Relaxed structures from a DFT study of the Ge vacancy at the perfect screw dislocation in Ge (Fd-3m)

They can include metastable forms and reference structures, such as a clean host or a free molecule. Learned potentials proposed many of the starting structures, and made any amorphous part.

The defect in the dipole's cell (Ge575), relaxed in r2SCAN:
575
Lattice="21.2816 -19.7002 2.0054 20.7081 19.7002 -2.014 0 0 16.0607" pbc="T T T"
Ge 30.186 10.231 -0.982
Ge 27.85 9.461 -0.756
Ge 13.866 6.906 -0.66
Ge 13.868 9.367 -0.73
Ge 16.183 10.214 -0.59
Ge 23.179 10.282 -0.562
Ge 16.177 12.68 -0.567
Ge 25.487 13.587 -0.607
Ge 18.559 6.142 -0.486
Ge 25.546 6.19 -0.539
Ge 20.875 6.982 -0.47
Ge 20.859 9.445 -0.524
Ge 23.166 12.748 -0.519
Ge 18.493 13.517 -0.488
Ge 25.578 3.729 -0.382
Ge 18.463 15.979 -0.361
Ge 23.258 2.892 -0.297
Ge 18.595 3.681 -0.334
Ge 20.771 16.827 -0.331
Ge 20.701 19.285 -0.08
Ge 27.888 -0.383 0.035
Ge 16.449 0.38 -0.027
Ge 40.785 0.407 -0.022
Ge 14.19 -0.473 0.052
Ge 5.831 0.47 0.08
Ge 35.772 3.626 0.177
Ge 25.762 -3.661 0.42
Ge 14.113 -2.939 0.379
Ge 30.113 0.532 0.357
Ge 5.708 2.921 0.371
Ge 28.083 -2.821 0.567
Ge 8.042 3.672 0.627
Ge 11.832 -3.876 0.67
Ge 8.043 6.153 0.732
Ge 11.824 -6.299 0.754
Ge 30.458 -6.964 0.868
Ge 31.398 6.935 0.921
Ge 10.357 9.424 1.007
Ge 31.362 9.405 0.972
Ge 9.474 -7 1.093
Ge 10.358 6.955 1.09
Ge 32.772 -6.157 1.213
Ge 12.694 10.202 1.229
Ge 32.758 -3.672 1.301
Ge 29.036 6.252 1.252
Ge 26.686 10.281 1.297
Ge 26.674 12.752 1.349
Ge 7.063 -2.778 1.436
Ge 12.756 2.8 1.404
Ge 29.045 3.822 1.371
Ge 15.053 6.109 1.397
Ge 17.361 9.407 1.432
Ge 24.357 9.467 1.43
Ge 14.992 13.535 1.405
Ge 35.054 -2.819 1.504
Ge 22.052 6.168 1.547
Ge 17.372 6.945 1.493
Ge 24.37 7.004 1.475
Ge 19.679 10.246 1.48
Ge 19.664 12.708 1.514
Ge 21.979 13.547 1.509
Ge 4.747 -3.642 1.556
Ge 26.74 2.913 1.629
Ge 15.075 3.645 1.554
Ge 21.944 16.007 1.646
Ge 10.755 -0.569 1.678
Ge 34.881 -0.32 1.743
Ge 19.773 2.86 1.71
Ge 22.084 3.705 1.694
Ge 26.652 0.448 1.944
Ge 37.241 0.41 1.918
Ge 17.544 -0.451 2.041
Ge 24.389 -0.4 2.014
Ge 2.277 0.439 1.973
Ge 12.971 0.371 1.967
Ge 19.847 0.402 1.993
Ge 6.973 -0.341 2.11
Ge 37.046 2.864 2.194
Ge 20.007 -16.835 2.258
Ge 22.321 -15.988 2.288
Ge 22.24 -3.699 2.311
Ge 17.595 -2.912 2.285
Ge 22.31 -13.528 2.431
Ge 19.95 -7.003 2.445
Ge 15.286 -3.755 2.388
Ge 24.548 -2.849 2.359
Ge 4.531 3.738 2.381
Ge 17.634 -12.775 2.473
Ge 24.626 -12.689 2.509
Ge 17.634 -10.308 2.531
Ge 24.628 -10.226 2.548
Ge 19.955 -9.467 2.488
Ge 15.298 -6.216 2.53
Ge 22.266 -6.161 2.456
Ge 32.476 3.645 2.505
Ge 15.31 -13.619 2.558
Ge 26.954 -6.922 2.625
Ge 10.622 -2.895 2.618
Ge 12.982 -9.505 2.744
Ge 26.945 -9.382 2.687
Ge 12.984 -7.051 2.748
Ge 29.309 -3.65 2.702
Ge 29.29 -6.124 2.817
Ge 9.203 3.009 2.76
Ge 32.488 6.08 2.911
Ge 9.102 0.599 3.044
Ge 30.096 0.64 2.998
Ge 30.182 10.257 3.038
Ge 33.974 -7.041 3.218
Ge 8.299 -6.138 3.17
Ge 11.55 6.117 3.168
Ge 8.312 -3.66 3.284
Ge 31.619 -2.876 3.343
Ge 11.556 3.645 3.314
Ge 27.86 7.007 3.309
Ge 13.863 9.403 3.288
Ge 27.851 9.471 3.288
Ge 30.218 3.057 3.353
Ge 13.875 6.936 3.361
Ge 16.184 10.234 3.413
Ge 23.176 10.275 3.45
Ge 16.167 12.701 3.427
Ge 25.484 13.574 3.395
Ge 36.24 -3.684 3.516
Ge 18.552 6.134 3.526
Ge 25.536 6.196 3.485
Ge 20.869 6.975 3.541
Ge 20.857 9.437 3.487
Ge 23.164 12.738 3.491
Ge 18.487 13.53 3.521
Ge 3.541 -2.838 3.62
Ge 16.271 2.82 3.622
Ge 25.558 3.735 3.626
Ge 18.454 15.994 3.644
Ge 38.563 -2.882 3.652
Ge 23.249 2.893 3.729
Ge 18.585 3.671 3.679
Ge 20.765 16.833 3.681
Ge 38.495 -0.419 3.876
Ge 27.981 -0.334 3.906
Ge 3.374 -0.392 3.97
Ge 21.01 -0.421 4.032
Ge 16.312 0.371 3.996
Ge 23.294 0.436 4.007
Ge 40.805 0.413 3.952
Ge 33.938 0.451 3.961
Ge 20.679 19.29 3.952
Ge 13.991 -0.489 4.102
Ge 5.633 0.456 4.057
Ge 18.727 -16.025 4.246
Ge 23.505 -16.807 4.265
Ge 18.764 -3.732 4.309
Ge 21.071 -2.879 4.287
Ge 31.758 -0.555 4.306
Ge 21.132 -12.729 4.446
Ge 18.784 -6.193 4.446
Ge 25.746 -3.644 4.433
Ge 14.111 -2.939 4.393
Ge 5.709 2.921 4.382
Ge 35.99 3.642 4.371
Ge 18.809 -13.569 4.454
Ge 25.802 -13.503 4.519
Ge 21.13 -10.265 4.496
Ge 23.451 -9.423 4.539
Ge 16.47 -7.034 4.525
Ge 23.449 -6.958 4.489
Ge 33.636 2.883 4.506
Ge 14.112 -12.805 4.622
Ge 16.464 -9.496 4.557
Ge 25.769 -6.113 4.587
Ge 11.777 -3.69 4.648
Ge 28.06 -2.776 4.553
Ge 28.123 -12.687 4.694
Ge 14.15 -10.348 4.702
Ge 28.126 -10.229 4.711
Ge 7.988 3.859 4.679
Ge 11.779 -6.171 4.756
Ge 8 6.279 4.761
Ge 30.464 -6.984 4.89
Ge 31.344 6.986 4.944
Ge 30.455 -9.446 4.964
Ge 10.363 9.429 5.023
Ge 31.341 9.438 5.009
Ge 9.464 -6.974 5.12
Ge 10.354 6.968 5.098
Ge 32.817 -6.287 5.215
Ge 32.826 -3.865 5.285
Ge 29.036 6.157 5.29
Ge 12.692 10.212 5.272
Ge 26.664 10.31 5.313
Ge 7.072 -2.82 5.418
Ge 29.007 3.676 5.423
Ge 15.054 6.095 5.41
Ge 17.361 9.411 5.44
Ge 24.348 9.47 5.449
Ge 26.657 12.768 5.371
Ge 15.011 13.492 5.44
Ge 12.77 2.762 5.454
Ge 17.373 6.944 5.507
Ge 24.358 7.008 5.494
Ge 19.683 10.246 5.491
Ge 19.668 12.711 5.52
Ge 21.987 13.551 5.52
Ge 4.753 -3.664 5.556
Ge 35.098 -2.907 5.557
Ge 15.089 3.625 5.576
Ge 22.042 6.173 5.565
Ge 9.069 0.55 5.686
Ge 19.764 2.861 5.726
Ge 26.694 2.924 5.664
Ge 22.072 3.713 5.712
Ge 21.953 16.014 5.653
Ge 35.167 -0.437 5.859
Ge 26.829 0.471 5.926
Ge 17.54 -0.455 6.009
Ge 6.853 -0.39 5.973
Ge 24.514 -0.39 6.024
Ge 2.275 0.437 6.033
Ge 19.823 0.404 5.983
Ge 37.431 0.387 5.965
Ge 12.854 0.326 6.132
Ge 19.967 -16.832 6.219
Ge 22.298 -15.995 6.273
Ge 22.248 -3.69 6.331
Ge 17.586 -2.911 6.291
Ge 37.243 2.831 6.293
Ge 22.313 -13.536 6.44
Ge 15.281 -3.76 6.407
Ge 24.559 -2.839 6.384
Ge 4.524 3.737 6.381
Ge 17.634 -12.76 6.488
Ge 24.631 -12.697 6.522
Ge 17.641 -10.299 6.547
Ge 19.959 -9.457 6.505
Ge 19.956 -6.996 6.464
Ge 15.296 -6.219 6.536
Ge 22.272 -6.152 6.474
Ge 15.313 -13.597 6.582
Ge 24.626 -10.236 6.56
Ge 26.948 -6.952 6.632
Ge 9.2 2.875 6.626
Ge 12.969 -9.499 6.73
Ge 26.953 -9.419 6.695
Ge 12.975 -7.039 6.714
Ge 29.271 -3.661 6.68
Ge 32.506 3.638 6.735
Ge 29.272 -6.133 6.822
Ge 10.625 -3.022 6.78
Ge 31.726 -0.606 6.94
Ge 32.514 6.112 6.873
Ge 10.723 -0.611 7.062
Ge 30.169 10.263 7.068
Ge 8.279 -6.13 7.199
Ge 31.623 -3.018 7.215
Ge 11.529 6.109 7.175
Ge 33.973 -7.031 7.284
Ge 8.273 -3.66 7.333
Ge 11.512 3.636 7.297
Ge 27.84 7.033 7.291
Ge 13.87 9.363 7.297
Ge 27.837 9.484 7.283
Ge 30.2 2.897 7.429
Ge 13.867 6.904 7.369
Ge 16.187 10.209 7.434
Ge 25.487 13.587 7.426
Ge 18.561 6.146 7.547
Ge 25.53 6.197 7.499
Ge 20.86 9.447 7.507
Ge 23.181 10.283 7.472
Ge 16.184 12.67 7.454
Ge 23.164 12.748 7.512
Ge 18.499 13.51 7.539
Ge 36.275 -3.751 7.551
Ge 3.561 -2.842 7.624
Ge 20.879 6.984 7.566
Ge 38.579 -2.905 7.685
Ge 16.295 2.83 7.653
Ge 23.235 2.895 7.748
Ge 18.604 3.686 7.705
Ge 25.538 3.739 7.667
Ge 18.473 15.97 7.665
Ge 20.778 16.823 7.696
Ge 33.86 0.34 7.838
Ge 20.714 19.279 7.949
Ge 38.529 -0.451 7.959
Ge 3.511 -0.391 7.989
Ge 20.987 -0.419 8.023
Ge 27.861 -0.384 8.05
Ge 16.452 0.382 8.005
Ge 23.287 0.435 7.979
Ge 40.81 0.405 8
Ge 14.192 -0.471 8.084
Ge 5.832 0.467 8.106
Ge 23.491 -16.804 8.268
Ge 18.844 -16.021 8.293
Ge 18.757 -3.726 8.321
Ge 21.062 -2.876 8.299
Ge 30.075 0.562 8.326
Ge 25.755 -3.663 8.448
Ge 14.114 -2.936 8.409
Ge 5.704 2.918 8.39
Ge 36.068 3.622 8.384
Ge 18.827 -13.563 8.463
Ge 25.804 -13.505 8.541
Ge 21.142 -12.723 8.456
Ge 21.138 -10.263 8.509
Ge 16.462 -7.031 8.54
Ge 23.451 -6.961 8.504
Ge 18.777 -6.188 8.46
Ge 14.139 -12.781 8.645
Ge 16.466 -9.493 8.573
Ge 23.455 -9.422 8.552
Ge 25.77 -6.126 8.598
Ge 28.072 -2.817 8.593
Ge 33.755 2.762 8.587
Ge 14.139 -10.312 8.713
Ge 11.834 -3.875 8.703
Ge 8.038 3.67 8.651
Ge 28.117 -12.668 8.758
Ge 28.122 -10.214 8.754
Ge 11.823 -6.295 8.787
Ge 8.041 6.15 8.76
Ge 30.46 -6.974 8.898
Ge 30.459 -9.44 8.979
Ge 31.369 6.955 8.966
Ge 10.356 9.418 9.037
Ge 31.363 9.419 9.015
Ge 9.467 -6.979 9.139
Ge 10.357 6.95 9.119
Ge 32.776 -6.173 9.243
Ge 32.777 -3.696 9.338
Ge 29.011 6.278 9.285
Ge 12.693 10.19 9.259
Ge 26.684 10.286 9.342
Ge 12.755 2.802 9.435
Ge 29.025 3.859 9.398
Ge 15.053 6.11 9.428
Ge 26.672 12.757 9.388
Ge 7.063 -2.782 9.471
Ge 17.372 6.947 9.526
Ge 24.376 7.006 9.522
Ge 17.36 9.409 9.465
Ge 24.356 9.47 9.47
Ge 19.679 10.246 9.512
Ge 19.664 12.706 9.547
Ge 15.011 13.476 9.45
Ge 21.978 13.547 9.542
Ge 4.744 -3.642 9.587
Ge 35.114 -2.95 9.567
Ge 15.075 3.647 9.586
Ge 22.057 6.17 9.588
Ge 10.754 -0.567 9.709
Ge 26.743 2.923 9.666
Ge 21.943 16.006 9.68
Ge 35.001 -0.51 9.84
Ge 19.784 2.864 9.757
Ge 22.099 3.709 9.752
Ge 24.39 -0.394 10.043
Ge 2.287 0.437 10
Ge 12.971 0.373 9.998
Ge 19.851 0.406 10.029
Ge 37.313 0.368 9.968
Ge 26.651 0.456 9.973
Ge 17.547 -0.449 10.075
Ge 6.969 -0.343 10.141
Ge 20.043 -16.839 10.26
Ge 22.343 -15.985 10.299
Ge 22.241 -3.697 10.34
Ge 17.596 -2.909 10.316
Ge 37.297 2.822 10.308
Ge 15.287 -3.753 10.418
Ge 24.546 -2.844 10.387
Ge 4.537 3.737 10.407
Ge 22.316 -13.526 10.456
Ge 17.65 -12.768 10.501
Ge 24.63 -12.687 10.536
Ge 19.961 -9.462 10.517
Ge 19.954 -7 10.474
Ge 22.268 -6.157 10.485
Ge 15.33 -13.609 10.596
Ge 17.643 -10.305 10.561
Ge 24.631 -10.225 10.576
Ge 15.299 -6.213 10.56
Ge 10.62 -2.893 10.649
Ge 26.947 -9.382 10.716
Ge 26.955 -6.923 10.652
Ge 29.314 -3.654 10.719
Ge 12.986 -9.503 10.778
Ge 12.986 -7.05 10.78
Ge 29.291 -6.127 10.842
Ge 9.196 3.01 10.788
Ge 32.6 3.616 10.79
Ge 32.562 6.088 10.899
Ge 30.117 0.598 10.963
Ge 9.098 0.599 11.074
Ge 30.201 10.223 11.099
Ge 33.978 -7.057 11.25
Ge 8.3 -6.138 11.219
Ge 11.547 6.116 11.199
Ge 8.311 -3.659 11.325
Ge 30.248 3.002 11.319
Ge 11.55 3.644 11.344
Ge 13.862 9.4 11.322
Ge 27.859 9.468 11.329
Ge 31.627 -2.888 11.361
Ge 13.871 6.933 11.393
Ge 27.886 7.005 11.369
Ge 25.481 13.576 11.431
Ge 25.559 6.193 11.53
Ge 20.854 9.439 11.521
Ge 16.185 10.221 11.457
Ge 23.173 10.277 11.486
Ge 16.173 12.683 11.482
Ge 23.161 12.74 11.525
Ge 36.282 -3.769 11.575
Ge 18.55 6.136 11.56
Ge 20.869 6.977 11.576
Ge 18.49 13.519 11.561
Ge 38.585 -2.913 11.692
Ge 3.539 -2.839 11.654
Ge 16.268 2.821 11.655
Ge 18.581 3.673 11.713
Ge 25.632 3.735 11.702
Ge 18.459 15.981 11.692
Ge 20.766 16.828 11.721
Ge 23.3 2.898 11.784
Ge 38.533 -0.456 11.93
Ge 27.994 -0.339 11.917
Ge 3.372 -0.393 12.005
Ge 34.009 0.35 11.952
Ge 16.312 0.372 12.027
Ge 23.311 0.439 12.046
Ge 40.832 0.4 11.991
Ge 20.681 19.285 12.001
Ge 13.99 -0.488 12.133
Ge 21.022 -0.414 12.066
Ge 5.631 0.455 12.091
Ge 23.515 -16.809 12.288
Ge 18.885 -16.028 12.302
Ge 18.769 -3.727 12.339
Ge 21.077 -2.874 12.319
Ge 31.779 -0.568 12.303
Ge 14.11 -2.939 12.423
Ge 5.704 2.921 12.416
Ge 36.137 3.622 12.363
Ge 18.834 -13.567 12.483
Ge 25.802 -13.505 12.548
Ge 21.147 -12.721 12.475
Ge 21.14 -10.258 12.525
Ge 23.454 -6.953 12.518
Ge 18.79 -6.188 12.476
Ge 25.751 -3.64 12.457
Ge 16.478 -9.491 12.587
Ge 23.458 -9.418 12.568
Ge 16.475 -7.029 12.553
Ge 25.773 -6.11 12.614
Ge 28.067 -2.78 12.571
Ge 14.175 -12.799 12.667
Ge 28.123 -12.69 12.724
Ge 14.166 -10.34 12.733
Ge 28.124 -10.231 12.74
Ge 11.776 -3.689 12.678
Ge 33.872 2.737 12.663
Ge 7.984 3.858 12.711
Ge 11.78 -6.171 12.786
Ge 7.997 6.279 12.793
Ge 30.461 -6.988 12.918
Ge 30.453 -9.45 12.993
Ge 31.454 6.84 13.05
Ge 31.39 9.347 13.047
Ge 10.352 6.968 13.129
Ge 10.36 9.431 13.055
Ge 9.475 -6.994 13.164
Ge 32.815 -6.303 13.241
Ge 32.825 -3.883 13.308
Ge 29.101 6.125 13.328
Ge 12.689 10.213 13.305
Ge 26.668 10.304 13.349
Ge 15.05 6.094 13.441
Ge 26.658 12.764 13.403
Ge 7.069 -2.817 13.452
Ge 12.764 2.761 13.483
Ge 29.252 3.65 13.535
Ge 17.369 6.94 13.542
Ge 24.365 7.006 13.528
Ge 17.36 9.406 13.481
Ge 24.35 9.469 13.479
Ge 19.68 10.245 13.526
Ge 15.003 13.498 13.485
Ge 4.75 -3.661 13.591
Ge 35.11 -2.968 13.579
Ge 15.08 3.624 13.605
Ge 22.047 6.172 13.594
Ge 19.667 12.708 13.56
Ge 21.985 13.551 13.555
Ge 9.067 0.551 13.719
Ge 26.854 2.922 13.729
Ge 22.081 3.711 13.742
Ge 21.953 16.014 13.692
Ge 19.769 2.862 13.754
Ge 35.177 -0.518 13.882
Ge 17.541 -0.454 14.038
Ge 6.851 -0.387 14.008
Ge 19.827 0.404 14.013
Ge 37.422 0.377 13.982
Ge 26.877 0.466 13.965
Ge 24.544 -0.381 14.055
Ge 2.276 0.435 14.074
Ge 12.851 0.325 14.162
Ge 20.043 -16.845 14.286
Ge 22.347 -15.998 14.321
Ge 17.588 -2.911 14.321
Ge 37.27 2.827 14.346
Ge 15.281 -3.759 14.436
Ge 22.259 -3.682 14.36
Ge 24.574 -2.834 14.415
Ge 4.53 3.737 14.427
Ge 22.319 -13.535 14.473
Ge 17.655 -12.76 14.518
Ge 19.967 -9.453 14.535
Ge 19.963 -6.99 14.494
Ge 22.279 -6.147 14.503
Ge 15.346 -13.612 14.635
Ge 24.635 -12.696 14.554
Ge 17.651 -10.296 14.579
Ge 24.628 -10.234 14.591
Ge 15.299 -6.22 14.566
Ge 26.953 -9.421 14.725
Ge 12.975 -7.037 14.742
Ge 26.947 -6.954 14.661
Ge 29.266 -3.665 14.702
Ge 9.198 2.876 14.659
Ge 12.982 -9.499 14.759
Ge 10.624 -3.022 14.809
Ge 29.268 -6.137 14.851
Ge 31.723 -0.629 14.943
Ge 32.62 5.858 14.996
Ge 10.721 -0.612 15.093
Ge 8.28 -6.135 15.228
Ge 31.614 -3.034 15.228
Ge 33.24 3.101 15.216
Ge 11.527 6.111 15.206
Ge 33.968 -7.028 15.317
Ge 11.51 3.636 15.328
Ge 27.869 7.005 15.32
Ge 8.273 -3.662 15.364
Ge 36.259 -3.736 15.606
Ge 30.504 2.868 15.616
Ge 38.567 -2.9 15.722
Ge 3.56 -2.841 15.66
Ge 33.806 0.504 15.671
Ge 16.288 2.828 15.678
Ge 3.511 -0.39 16.028
Ge 38.498 -0.443 15.993
Ge 23.3 0.432 16.006
Ge 20.993 -0.417 16.051
Ge 23.501 -16.806 16.325
Ge 18.866 -16.026 16.329
Ge 21.069 -2.876 16.329
Ge 18.76 -3.722 16.35
Ge 18.828 -13.566 16.501
Ge 21.143 -12.725 16.489
Ge 21.137 -10.262 16.541
Ge 23.452 -6.96 16.535
Ge 18.781 -6.186 16.491
Ge 25.804 -13.502 16.575
Ge 16.471 -9.49 16.602
Ge 23.455 -9.424 16.583
Ge 16.465 -7.027 16.57
Ge 25.772 -6.127 16.629
Ge 14.133 -12.769 16.677
Ge 14.145 -10.302 16.74
Ge 28.118 -12.666 16.791
Ge 28.123 -10.21 16.786
Ge 30.459 -9.434 17.011
